Relaxed structures from a DFT study of an O vacancy near the interface of Al2O3 on 4H-SiC(0001)

They can include metastable forms and reference structures, such as a clean host or a free molecule. Learned potentials proposed many of the starting structures, and made any amorphous part.

A periodic cell (Al50C75H4O80Si75, charge +2), relaxed in r2SCAN:
284
Lattice="11.0974 0 0 -0.4268 11.0892 0 0.2194 0.2714 24.2736" pbc="T T T"
C 8.127 0.772 0.092
C 4.199 4.419 0.104
C 10.29 3.079 0.245
C 7.259 3.714 0.189
C 6.445 6.637 0.171
C 0.416 8.214 0.176
C 5.556 9.6 0.203
C 0.022 0.1 0.283
C 5.118 1.495 0.285
C 3.421 7.515 0.307
C 8.636 8.897 0.261
C 2.534 10.483 0.322
C 2.155 2.329 0.447
C 1.266 5.242 0.403
C 9.429 5.964 0.415
Si 4.703 6.162 0.746
Si 6.438 0.246 0.797
Si 8.562 2.504 0.784
Si 5.542 3.254 0.802
Si 6.861 8.374 0.797
Si 8.961 10.67 0.84
Si 0.407 1.839 0.931
Si 7.692 5.427 0.875
Si 1.682 7.018 0.866
Si 3.906 9.199 0.942
Si 0.821 9.898 0.895
Si 3.453 1.076 1.004
Si 2.6 4.054 1.034
Si 9.884 7.689 0.976
Si 10.676 4.736 1.074
C 6.439 0.288 2.718
C 8.569 2.507 2.719
C 5.565 3.258 2.726
C 4.713 6.207 2.695
C 6.883 8.417 2.714
C 8.998 10.66 2.743
C 3.45 1.05 2.843
C 0.458 1.796 2.808
C 7.705 5.455 2.769
C 1.733 6.968 2.773
C 9.862 7.697 2.831
C 3.866 9.205 2.801
C 0.885 9.919 2.779
C 2.597 4.02 2.87
C 10.695 4.736 2.896
Si 1.732 0.551 3.433
Si 9.837 1.292 3.405
Si 6.861 2.021 3.358
Si 3.892 2.782 3.449
Si 8.969 4.222 3.429
Si 5.994 4.979 3.381
Si 3.029 5.754 3.424
Si 8.14 7.185 3.402
Si 5.165 7.929 3.363
Si 2.163 8.687 3.421
Si 10.271 9.431 3.418
Si 7.291 10.15 3.371
Si 4.324 10.907 3.43
Si 0.888 3.505 3.479
Si 0.042 6.475 3.463
C 1.75 0.546 5.319
C 9.853 1.292 5.305
C 6.866 2.021 5.277
C 3.893 2.768 5.332
C 8.993 4.233 5.319
C 6.009 4.981 5.289
C 3.035 5.734 5.32
C 0.048 6.466 5.336
C 8.149 7.194 5.299
C 5.165 7.931 5.277
C 2.175 8.68 5.31
C 10.285 9.43 5.307
C 7.296 10.15 5.278
C 4.316 10.897 5.315
C 0.903 3.502 5.351
Si 6.45 0.295 5.921
Si 3.462 1.039 5.941
Si 0.47 1.774 5.944
Si 8.565 2.513 5.934
Si 5.604 3.259 5.934
Si 10.708 4.737 5.944
Si 7.718 5.472 5.931
Si 4.745 6.212 5.937
Si 1.755 6.958 5.948
Si 9.856 7.7 5.931
Si 6.871 8.426 5.919
Si 3.888 9.166 5.926
Si 0.899 9.909 5.938
Si 8.999 10.654 5.923
Si 2.617 4.003 5.954
C 6.448 0.288 7.814
C 3.471 1.037 7.83
C 0.486 1.77 7.829
C 8.573 2.514 7.832
C 5.616 3.259 7.832
C 2.627 3.993 7.849
C 10.72 4.736 7.824
C 7.737 5.476 7.822
C 4.755 6.204 7.838
C 1.762 6.946 7.83
C 9.867 7.702 7.812
C 6.876 8.423 7.814
C 3.889 9.162 7.825
C 0.912 9.902 7.826
C 9.009 10.653 7.81
Si 8.146 0.778 8.446
Si 10.295 3.004 8.428
Si 9.444 5.982 8.449
Si 8.582 8.928 8.444
Si 10.725 11.128 8.438
Si 5.184 1.533 8.45
Si 2.198 2.264 8.463
Si 7.312 3.769 8.481
Si 4.342 4.477 8.483
Si 1.335 5.221 8.452
Si 6.466 6.697 8.473
Si 3.47 7.433 8.456
Si 0.479 8.175 8.451
Si 5.599 9.646 8.454
Si 2.618 10.406 8.46
C 5.191 1.535 10.335
C 10.302 3 10.306
C 9.475 6.001 10.328
C 8.586 8.939 10.329
C 10.739 11.118 10.327
C 8.131 0.772 10.351
C 2.211 2.264 10.398
C 7.333 3.784 10.418
C 4.352 4.455 10.415
C 1.342 5.206 10.351
C 6.481 6.687 10.375
C 3.464 7.415 10.356
C 0.498 8.168 10.352
C 5.588 9.626 10.357
C 2.627 10.416 10.383
Si 0.474 1.762 10.905
Si 8.601 2.501 10.859
Si 2.62 4.002 10.942
Si 10.718 4.736 10.942
Si 3.882 9.128 10.941
Si 9.014 10.656 10.927
Si 6.412 0.257 10.978
Si 3.516 1.054 10.986
Si 5.649 3.217 11.044
Si 4.776 6.203 10.981
Si 1.756 6.915 10.956
Si 9.876 7.729 10.962
Si 6.887 8.417 10.996
Si 0.917 9.888 10.953
Si 7.815 5.534 11.054
H 0.444 1.739 12.392
O 8.612 2.454 12.527
O 10.683 4.706 12.541
H 4.719 6.199 12.479
O 6.165 0.217 12.595
O 2.643 4.023 12.648
O 1.819 6.868 12.634
O 9.797 7.93 12.619
O 6.934 8.313 12.598
O 3.72 9.159 12.613
O 0.905 9.717 12.615
O 9.146 10.775 12.568
O 3.658 1.135 12.717
O 5.726 3.039 12.725
O 8.095 5.704 12.698
Al 8.171 7.522 13.546
Al 4.309 10.673 13.461
Al 7.188 2.525 13.619
Al 2.072 8.5 13.649
Al 9.645 1.142 13.737
Al 3.36 2.705 13.698
Al 9.425 4.333 13.69
Al 10.239 9.514 13.673
Al 2.472 5.468 13.877
O 10.292 2.763 14.275
O 10.56 11.228 14.44
O 7.97 1.127 14.541
O 7.806 3.874 14.581
O 8.793 8.972 14.598
O 2.804 10.175 14.611
O 2.075 1.813 14.678
O 2.904 7.058 14.712
O 3.798 4.059 14.83
O 0.575 8.876 14.814
Al 1.176 11.052 14.85
O 1.215 4.649 14.961
Al 0.714 2.896 15.092
O 9.705 5.494 15.076
O 5.229 10.456 15.052
O 7.54 6.974 15.19
Al 7.749 5.29 15.642
Al 7.083 0.21 15.72
Al 0.111 5.658 15.925
Al 3.951 9.629 16.052
Al 8.218 8.47 16.182
Al 4.328 4.324 16.499
Al 2.932 7.185 16.473
O 6.129 4.525 16.573
Al 0.507 8.702 16.644
O 0.85 10.814 16.64
O 6.385 1.632 16.695
O 0.141 2.454 16.724
O 1.053 6.943 16.668
O 4.648 7.955 16.716
O 7.375 10.089 16.833
O 2.445 8.905 16.897
O 9.794 8.563 17.095
O 3.72 10.983 17.179
O 8.546 4.831 17.267
O 3.184 5.559 17.263
Al 7.162 3.243 17.389
Al 4.9 1.381 17.542
Al 0.526 1.013 17.644
O 4.053 2.918 17.569
Al 10.027 3.515 17.645
O 0.058 4.904 17.577
O 8.663 2.364 17.726
O 7.432 7.443 17.681
Al 2.124 10.538 17.951
Al 5.715 7.608 18.085
Al 1.669 5.335 18.319
Al 8.7 6.359 18.31
O 2.101 1.206 18.497
O 0.656 9.059 18.578
Al 7.185 10.168 18.616
O 9.955 11.261 18.588
Al 9.991 9.011 18.916
O 5.685 9.281 18.873
Al 9.246 1.386 19.24
Al 3.281 2.456 19.208
O 6.521 3.405 19.153
O 2.039 3.77 19.153
O 7.522 0.708 19.344
O 4.862 1.304 19.347
O 10.426 2.787 19.273
O 5.501 6.249 19.351
O 9.848 7.202 19.353
O 8.35 9.355 19.597
O 2.638 10.104 19.56
O 8.273 5.418 19.737
O 1.537 6.507 19.673
Al 1.835 8.356 19.748
O 3.63 7.959 19.848
Al 4.27 9.644 19.812
Al 6.626 4.998 19.896
Al 6.382 1.871 20.056
Al 0.787 3.007 20.143
Al 4.456 6.765 20.775
Al 9.411 6.258 20.906
O 1.16 1.444 20.968
O 9.446 1.036 21.144
O 3.539 2.7 21.128
O 10.339 9.617 21.06
O 0.559 4.295 21.251
Al 1.399 5.917 21.415
Al 8.518 9.155 21.413
Al 10.985 0.27 21.492
O 3.309 5.596 21.505
O 1.58 8.661 21.528
O 4.417 10.07 21.492
O 8.225 7.373 21.643
O 7.1 2.238 21.691
O 6.459 5.049 21.695
O 5.65 7.711 21.723
O 10.905 6.814 21.788
O 7.147 10.231 21.928
Al 2.52 1.489 22.115
O 9.172 4.665 22.051
Al 2.907 9.486 22.307
Al 8.129 0.826 22.369
Al 7.607 3.87 22.503
Al 3.58 4.13 22.53
Al 6.841 6.692 22.504
Al -0.02 8.499 22.492
Al 5.655 9.379 22.555
Al 10.772 4.283 22.8
O 2.633 11.084 23.021
O 0.432 0.468 23.118
O 9.321 9.154 23.117
O 1.281 5.263 23.23
O 3.682 8.209 23.178
O 2.502 2.802 23.26
H 5.269 1.737 23.461
H 9.701 6.297 23.602

A periodic cell (Al50C75H4O80Si75, charge +1, net moment 1 μB), relaxed in r2SCAN:
284
Lattice="11.0974 0 0 -0.4268 11.0892 0 0.2194 0.2714 24.2736" pbc="T T T"
C 8.157 0.78 0.144
C 10.331 3.12 0.207
C 7.282 3.725 0.199
C 4.205 4.493 0.201
C 6.469 6.651 0.194
C 0.437 8.205 0.182
C 5.589 9.608 0.247
C 11.092 0.12 0.3
C 5.157 1.507 0.278
C 2.23 2.333 0.321
C 3.436 7.545 0.324
C 8.66 8.9 0.294
C 9.45 5.971 0.436
C 1.322 5.243 0.487
C 2.612 10.388 0.459
Si 6.471 0.26 0.811
Si 0.456 1.859 0.85
Si 8.595 2.514 0.779
Si 5.559 3.268 0.8
Si 4.729 6.21 0.79
Si 6.885 8.387 0.826
Si 0.852 9.914 0.84
Si 3.481 1.038 0.928
Si 7.708 5.433 0.887
Si 1.715 7.036 0.9
Si 8.975 10.677 0.907
Si 9.904 7.696 0.997
Si 3.945 9.197 1.003
Si 2.636 4.028 1.108
Si 10.699 4.738 1.08
C 6.456 0.294 2.742
C 8.6 2.516 2.724
C 5.586 3.263 2.735
C 4.734 6.225 2.733
C 6.901 8.418 2.749
C 3.47 1.054 2.814
C 0.493 1.806 2.768
C 7.724 5.459 2.786
C 1.753 6.976 2.803
C 0.892 9.926 2.77
C 8.998 10.652 2.796
C 2.618 4.003 2.918
C 10.719 4.741 2.906
C 9.885 7.696 2.853
C 3.905 9.193 2.862
Si 1.755 0.556 3.409
Si 9.866 1.295 3.394
Si 6.886 2.024 3.361
Si 8.99 4.226 3.437
Si 6.012 4.982 3.393
Si 3.05 5.758 3.444
Si 8.159 7.188 3.42
Si 5.192 7.932 3.41
Si 2.182 8.701 3.432
Si 10.288 9.434 3.431
Si 7.298 10.151 3.403
Si 4.339 10.912 3.437
Si 3.92 2.765 3.457
Si 0.902 3.497 3.489
Si 0.062 6.477 3.479
C 1.764 0.546 5.313
C 9.874 1.292 5.306
C 6.885 2.02 5.286
C 3.911 2.759 5.344
C 9.008 4.233 5.329
C 6.023 4.978 5.304
C 3.049 5.731 5.339
C 8.164 7.192 5.318
C 5.182 7.927 5.317
C 2.185 8.682 5.327
C 10.301 9.426 5.323
C 7.304 10.147 5.307
C 4.327 10.901 5.329
C 0.914 3.497 5.362
C 0.063 6.462 5.353
Si 6.46 0.296 5.933
Si 3.473 1.034 5.949
Si 0.485 1.768 5.948
Si 8.582 2.51 5.937
Si 5.62 3.254 5.942
Si 7.732 5.469 5.941
Si 9.871 7.697 5.944
Si 6.886 8.423 5.942
Si 3.9 9.168 5.94
Si 0.911 9.911 5.946
Si 9.014 10.653 5.928
Si 2.63 3.995 5.96
Si 10.721 4.732 5.954
Si 4.759 6.207 5.955
Si 1.767 6.957 5.96
C 6.454 0.283 7.826
C 3.476 1.03 7.841
C 0.496 1.762 7.838
C 8.583 2.505 7.837
C 5.624 3.251 7.841
C 10.729 4.728 7.834
C 7.745 5.468 7.833
C 1.77 6.941 7.845
C 9.877 7.696 7.826
C 6.886 8.416 7.833
C 3.896 9.158 7.841
C 0.921 9.898 7.838
C 9.019 10.648 7.82
C 2.635 3.985 7.858
C 4.763 6.196 7.853
Si 10.302 2.995 8.435
Si 8.153 0.77 8.453
Si 5.189 1.525 8.459
Si 2.204 2.256 8.472
Si 7.319 3.76 8.486
Si 4.349 4.469 8.491
Si 1.341 5.214 8.46
Si 9.452 5.974 8.457
Si 6.473 6.69 8.484
Si 3.478 7.426 8.467
Si 0.487 8.17 8.464
Si 8.591 8.922 8.457
Si 5.607 9.64 8.468
Si 2.623 10.399 8.474
Si 10.732 11.121 8.452
C 5.191 1.524 10.343
C 10.302 2.986 10.312
C 9.476 5.989 10.334
C 8.59 8.928 10.339
C 10.74 11.108 10.343
C 8.133 0.759 10.357
C 2.214 2.255 10.408
C 7.333 3.771 10.42
C 4.354 4.445 10.421
C 1.343 5.196 10.361
C 6.483 6.676 10.382
C 3.467 7.404 10.366
C 0.5 8.159 10.366
C 5.593 9.615 10.37
C 2.628 10.405 10.397
Si 0.475 1.752 10.916
Si 8.598 2.487 10.865
Si 2.624 3.994 10.949
Si 10.716 4.722 10.948
Si 9.013 10.643 10.941
Si 6.413 0.247 10.987
Si 3.517 1.042 10.996
Si 5.647 3.206 11.049
Si 4.779 6.193 10.989
Si 1.758 6.904 10.964
Si 9.875 7.715 10.973
Si 6.893 8.404 11.009
Si 3.887 9.117 10.953
Si 0.918 9.877 10.973
Si 7.813 5.519 11.052
H 0.446 1.732 12.402
O 8.589 2.431 12.529
O 10.662 4.681 12.543
H 4.725 6.186 12.486
O 6.16 0.214 12.604
O 1.82 6.851 12.64
O 9.785 7.901 12.626
O 6.938 8.289 12.61
O 3.731 9.141 12.62
O 0.905 9.705 12.635
O 9.124 10.748 12.581
O 3.651 1.12 12.727
O 5.708 3.024 12.728
O 2.652 4.02 12.654
O 8.08 5.677 12.694
Al 4.311 10.65 13.475
Al 7.165 2.488 13.626
Al 8.155 7.478 13.577
Al 3.36 2.693 13.699
Al 9.374 4.323 13.674
Al 2.061 8.475 13.669
Al 10.226 9.453 13.701
Al 9.626 1.111 13.753
Al 2.469 5.466 13.88
O 10.266 2.744 14.264
O 10.554 11.184 14.432
O 7.95 1.098 14.549
O 7.767 3.855 14.563
O 8.783 8.909 14.627
O 2.774 10.157 14.595
O 2.036 1.827 14.653
O 2.933 7.043 14.708
O 0.538 8.719 14.794
Al 1.185 11.093 14.805
O 3.778 4.004 14.857
O 1.184 4.678 14.931
O 9.649 5.512 15.02
Al 0.685 2.932 15.074
O 5.217 10.436 15.062
O 7.472 6.937 15.204
Al 7.655 5.248 15.656
Al 7.079 0.186 15.753
Al 0.046 5.698 15.86
Al 3.934 9.627 16.067
Al 8.177 8.42 16.219
Al 4.313 4.256 16.525
Al 3.009 7.168 16.47
O 6.094 4.434 16.569
Al 0.516 8.655 16.625
O 0.818 10.761 16.562
O 6.344 1.567 16.724
O 0.133 2.503 16.708
O 1.104 6.87 16.704
O 4.662 7.996 16.757
O 7.408 10.069 16.836
O 2.426 8.871 16.858
O 9.802 8.449 17.096
O 3.632 10.996 17.139
O 3.204 5.526 17.225
O 8.463 4.833 17.257
Al 7.126 3.162 17.409
Al 0.464 0.987 17.506
O 11.01 4.962 17.484
O 8.655 2.329 17.592
O 4.074 2.825 17.63
Al 9.933 3.543 17.591
Al 4.932 1.269 17.678
O 7.378 7.456 17.728
Al 2.056 10.526 17.923
Al 1.54 5.484 18.151
Al 5.645 7.705 18.228
Al 8.614 6.315 18.329
O 2.001 1.183 18.392
O 10.375 0.241 18.5
O 0.666 9.058 18.546
Al 7.296 10.187 18.638
Al 10.032 8.843 18.919
Al 2.943 2.575 18.984
O 1.784 3.877 18.965
O 5.769 9.373 18.954
O 6.467 3.301 19.181
Al 9.334 1.401 19.3
O 10.193 3.003 19.311
O 7.684 0.72 19.354
O 5.172 0.78 19.379
O 5.496 6.231 19.397
O 9.853 7.082 19.36
O 1.577 6.61 19.532
O 2.622 10.132 19.523
O 8.461 9.335 19.609
O 3.781 8.082 19.694
Al 1.981 8.412 19.669
O 8.192 5.381 19.752
Al 4.345 10.051 19.813
Al 6.55 4.922 19.939
Al 6.473 1.759 20.111
Al 0.579 3.272 20.114
O 3.573 2.497 20.616
Al 4.459 6.893 20.745
Al 9.357 6.206 20.921
O 0.97 1.803 20.964
O 9.594 0.913 21.101
O 10.453 9.564 21.133
O 0.63 4.554 21.236
Al 1.425 6.243 21.306
Al 8.568 9.175 21.439
Al 11.269 0.262 21.541
O 3.293 5.762 21.495
O 1.697 8.315 21.506
O 8.201 7.374 21.614
O 4.325 10.166 21.599
Al 2.567 1.628 21.727
O 7.236 2.206 21.709
O 6.476 5.038 21.743
O 5.624 7.758 21.779
O 10.84 6.775 21.873
O 9.199 4.65 22.042
O 7.18 10.241 21.958
O 1.747 11.034 22.09
Al 8.351 0.798 22.395
Al 2.748 9.597 22.353
Al 7.635 3.853 22.508
Al 6.826 6.711 22.506
Al -0.035 8.461 22.514
Al 5.614 9.439 22.583
Al 10.833 4.423 22.775
Al 3.272 4.583 22.834
O 2.714 2.808 23.096
O 10.923 0.48 23.208
O 3.662 8.333 23.236
O 9.309 9.041 23.159
O 1.524 5.259 23.278
H 5.336 1.756 23.453
H 9.691 6.32 23.623

A periodic cell (Al50C75H4O80Si75), relaxed in r2SCAN:
284
Lattice="11.0974 0 0 -0.4268 11.0892 0 0.2194 0.2714 24.2736" pbc="T T T"
C 8.168 0.765 0.149
C 10.336 3.106 0.202
C 7.287 3.709 0.201
C 4.211 4.473 0.197
C 6.475 6.635 0.197
C 0.443 8.192 0.195
C 0.012 0.095 0.306
C 5.164 1.484 0.272
C 2.238 2.304 0.311
C 3.454 7.521 0.304
C 8.668 8.887 0.293
C 5.59 9.592 0.259
C 2.619 10.339 0.256
C 9.456 5.956 0.441
C 1.329 5.222 0.488
Si 6.476 0.24 0.806
Si 0.463 1.838 0.839
Si 8.602 2.499 0.775
Si 5.559 3.242 0.792
Si 4.731 6.196 0.787
Si 6.886 8.376 0.823
Si 0.91 9.903 0.844
Si 3.473 0.95 0.859
Si 7.713 5.418 0.885
Si 1.729 7.021 0.886
Si 8.991 10.661 0.904
Si 9.916 7.685 0.995
Si 3.908 9.203 0.978
Si 2.643 3.997 1.099
Si 10.705 4.722 1.078
C 6.46 0.277 2.741
C 8.604 2.5 2.724
C 5.589 3.243 2.731
C 4.739 6.204 2.733
C 3.469 1.023 2.775
C 0.496 1.788 2.764
C 7.726 5.442 2.787
C 1.759 6.957 2.799
C 6.904 8.401 2.751
C 3.904 9.17 2.849
C 0.892 9.906 2.772
C 9.002 10.635 2.798
C 2.622 3.981 2.913
C 10.723 4.724 2.906
C 9.887 7.68 2.855
Si 1.762 0.533 3.395
Si 9.871 1.278 3.388
Si 6.888 2.005 3.354
Si 3.918 2.729 3.433
Si 8.993 4.21 3.432
Si 6.013 4.962 3.387
Si 3.054 5.738 3.436
Si 8.162 7.173 3.416
Si 5.187 7.919 3.398
Si 2.184 8.685 3.426
Si 10.297 9.419 3.427
Si 7.301 10.135 3.397
Si 4.334 10.892 3.417
Si 0.906 3.478 3.481
Si 0.067 6.463 3.472
C 1.767 0.531 5.308
C 9.877 1.277 5.305
C 6.887 2.006 5.284
C 3.912 2.74 5.332
C 9.011 4.219 5.328
C 6.025 4.962 5.303
C 3.051 5.715 5.335
C 8.166 7.177 5.319
C 5.183 7.913 5.313
C 2.187 8.665 5.326
C 10.302 9.412 5.324
C 7.306 10.133 5.307
C 4.327 10.885 5.32
C 0.916 3.482 5.359
C 0.065 6.448 5.351
Si 6.46 0.281 5.925
Si 3.474 1.018 5.94
Si 0.489 1.753 5.942
Si 8.584 2.496 5.931
Si 5.619 3.238 5.933
Si 10.724 4.718 5.948
Si 7.733 5.455 5.936
Si 4.761 6.194 5.948
Si 9.873 7.684 5.939
Si 6.886 8.408 5.937
Si 3.901 9.153 5.932
Si 0.913 9.897 5.94
Si 9.015 10.638 5.924
Si 2.633 3.978 5.95
Si 1.77 6.943 5.954
C 6.454 0.271 7.823
C 3.477 1.018 7.838
C 0.496 1.75 7.836
C 8.583 2.494 7.836
C 5.624 3.238 7.837
C 10.73 4.716 7.833
C 7.746 5.457 7.832
C 1.772 6.929 7.843
C 9.877 7.685 7.825
C 6.887 8.405 7.832
C 3.897 9.147 7.839
C 0.922 9.887 7.838
C 9.019 10.636 7.819
C 2.636 3.973 7.854
C 4.763 6.185 7.851
Si 8.152 0.759 8.45
Si 10.303 2.983 8.431
Si 10.733 11.11 8.449
Si 5.189 1.514 8.455
Si 2.205 2.245 8.467
Si 7.319 3.749 8.482
Si 4.35 4.457 8.486
Si 1.343 5.203 8.456
Si 9.453 5.964 8.454
Si 6.474 6.679 8.481
Si 3.479 7.416 8.464
Si 0.488 8.159 8.461
Si 8.592 8.911 8.454
Si 5.607 9.629 8.464
Si 2.624 10.389 8.471
C 5.191 1.517 10.342
C 10.301 2.978 10.311
C 9.476 5.982 10.332
C 8.59 8.92 10.339
C 10.74 11.099 10.342
C 8.131 0.751 10.354
C 2.213 2.249 10.406
C 7.333 3.763 10.419
C 4.354 4.437 10.419
C 1.344 5.189 10.358
C 6.484 6.668 10.381
C 3.468 7.397 10.367
C 0.5 8.15 10.366
C 5.593 9.606 10.368
C 2.628 10.398 10.398
Si 0.475 1.744 10.913
Si 8.597 2.478 10.864
Si 2.623 3.988 10.948
Si 10.716 4.715 10.944
Si 9.012 10.636 10.942
Si 6.411 0.238 10.985
Si 3.516 1.038 10.995
Si 5.648 3.199 11.048
Si 4.779 6.185 10.986
Si 1.759 6.897 10.966
Si 9.875 7.708 10.976
Si 6.893 8.397 11.009
Si 3.887 9.11 10.955
Si 0.917 9.868 10.972
Si 7.814 5.513 11.051
H 0.446 1.728 12.4
O 8.585 2.422 12.527
O 10.663 4.681 12.539
H 4.726 6.176 12.484
O 6.153 0.201 12.6
O 1.822 6.849 12.643
O 9.782 7.902 12.63
O 6.939 8.284 12.61
O 3.73 9.139 12.622
O 0.899 9.694 12.632
O 9.118 10.748 12.582
O 3.648 1.128 12.727
O 5.71 3.024 12.73
O 2.65 4.022 12.652
O 8.084 5.676 12.692
Al 4.305 10.651 13.477
Al 7.17 2.506 13.633
Al 8.157 7.486 13.588
Al 3.356 2.702 13.701
Al 9.377 4.347 13.679
Al 2.052 8.48 13.678
Al 10.228 9.458 13.708
Al 9.62 1.119 13.751
Al 2.476 5.47 13.891
O 10.262 2.755 14.26
O 10.556 11.195 14.422
O 7.941 1.11 14.551
O 7.77 3.877 14.564
O 8.785 8.916 14.637
O 2.765 10.172 14.587
O 2.033 1.845 14.656
O 2.928 7.055 14.715
O 0.53 8.727 14.804
Al 1.183 11.112 14.817
O 3.771 4.029 14.854
O 1.18 4.693 14.934
O 9.658 5.536 15.013
Al 0.677 2.95 15.079
O 5.212 10.448 15.064
O 7.467 6.95 15.21
Al 7.645 5.264 15.669
Al 7.067 0.206 15.764
Al 0.046 5.718 15.869
Al 3.926 9.651 16.078
Al 8.174 8.44 16.239
Al 4.303 4.28 16.53
Al 3.003 7.195 16.48
O 6.087 4.445 16.564
Al 0.505 8.674 16.647
O 0.805 10.785 16.565
O 6.323 1.581 16.73
O 0.127 2.526 16.709
O 1.101 6.891 16.717
O 4.651 8.024 16.777
O 2.415 8.898 16.841
O 7.403 10.091 16.84
O 9.796 8.47 17.122
O 3.607 11.039 17.115
O 3.2 5.551 17.227
O 8.461 4.881 17.261
Al 7.108 3.17 17.415
Al 0.458 1.013 17.514
O 8.644 2.36 17.546
O 11.004 4.984 17.488
O 4.063 2.85 17.631
Al 9.914 3.572 17.588
Al 4.915 1.287 17.696
O 7.355 7.485 17.74
Al 2.049 10.542 17.924
Al 1.529 5.531 18.169
Al 8.603 6.356 18.345
Al 5.618 7.737 18.269
O 1.992 1.209 18.396
O 10.374 0.261 18.507
O 0.676 9.089 18.56
Al 7.29 10.207 18.646
Al 2.921 2.611 18.979
O 1.764 3.911 18.954
Al 10.047 8.876 18.978
O 5.756 9.414 18.967
O 6.465 3.322 19.185
O 7.693 0.751 19.346
Al 9.349 1.407 19.339
O 10.165 3.027 19.305
O 5.175 0.806 19.392
O 5.481 6.252 19.421
O 9.857 7.1 19.372
O 1.586 6.657 19.548
O 2.645 10.16 19.5
O 8.443 9.346 19.613
O 3.792 8.113 19.728
Al 1.989 8.47 19.742
O 8.187 5.405 19.757
Al 6.545 4.946 19.95
Al 4.34 10.073 19.871
Al 6.479 1.778 20.118
Al 0.553 3.325 20.105
O 3.555 2.534 20.603
Al 4.449 6.926 20.793
Al 9.371 6.213 20.932
O 0.927 1.875 20.97
O 9.607 0.905 21.111
O 10.436 9.55 21.098
O 0.616 4.607 21.219
Al 1.431 6.293 21.329
Al 8.567 9.175 21.449
Al 0.216 0.261 21.535
O 3.294 5.763 21.502
O 8.214 7.374 21.625
O 1.693 8.342 21.56
O 4.323 10.219 21.646
Al 2.537 1.65 21.693
O 7.251 2.211 21.709
O 6.482 5.041 21.752
O 5.669 7.78 21.761
O 10.836 6.789 21.892
O 1.676 11.047 21.923
O 9.204 4.648 22.041
O 7.182 10.244 21.966
Al 8.362 0.788 22.404
Al 7.643 3.854 22.512
Al 6.838 6.717 22.511
Al -0.002 8.478 22.509
Al 5.601 9.436 22.598
Al 2.771 9.769 22.604
Al 10.844 4.427 22.771
Al 3.272 4.573 22.829
O 2.709 2.8 23.083
O 10.939 0.445 23.207
O 3.694 8.267 23.192
O 9.323 9.045 23.158
O 1.523 5.246 23.277
H 5.36 1.729 23.446
H 9.7 6.313 23.628
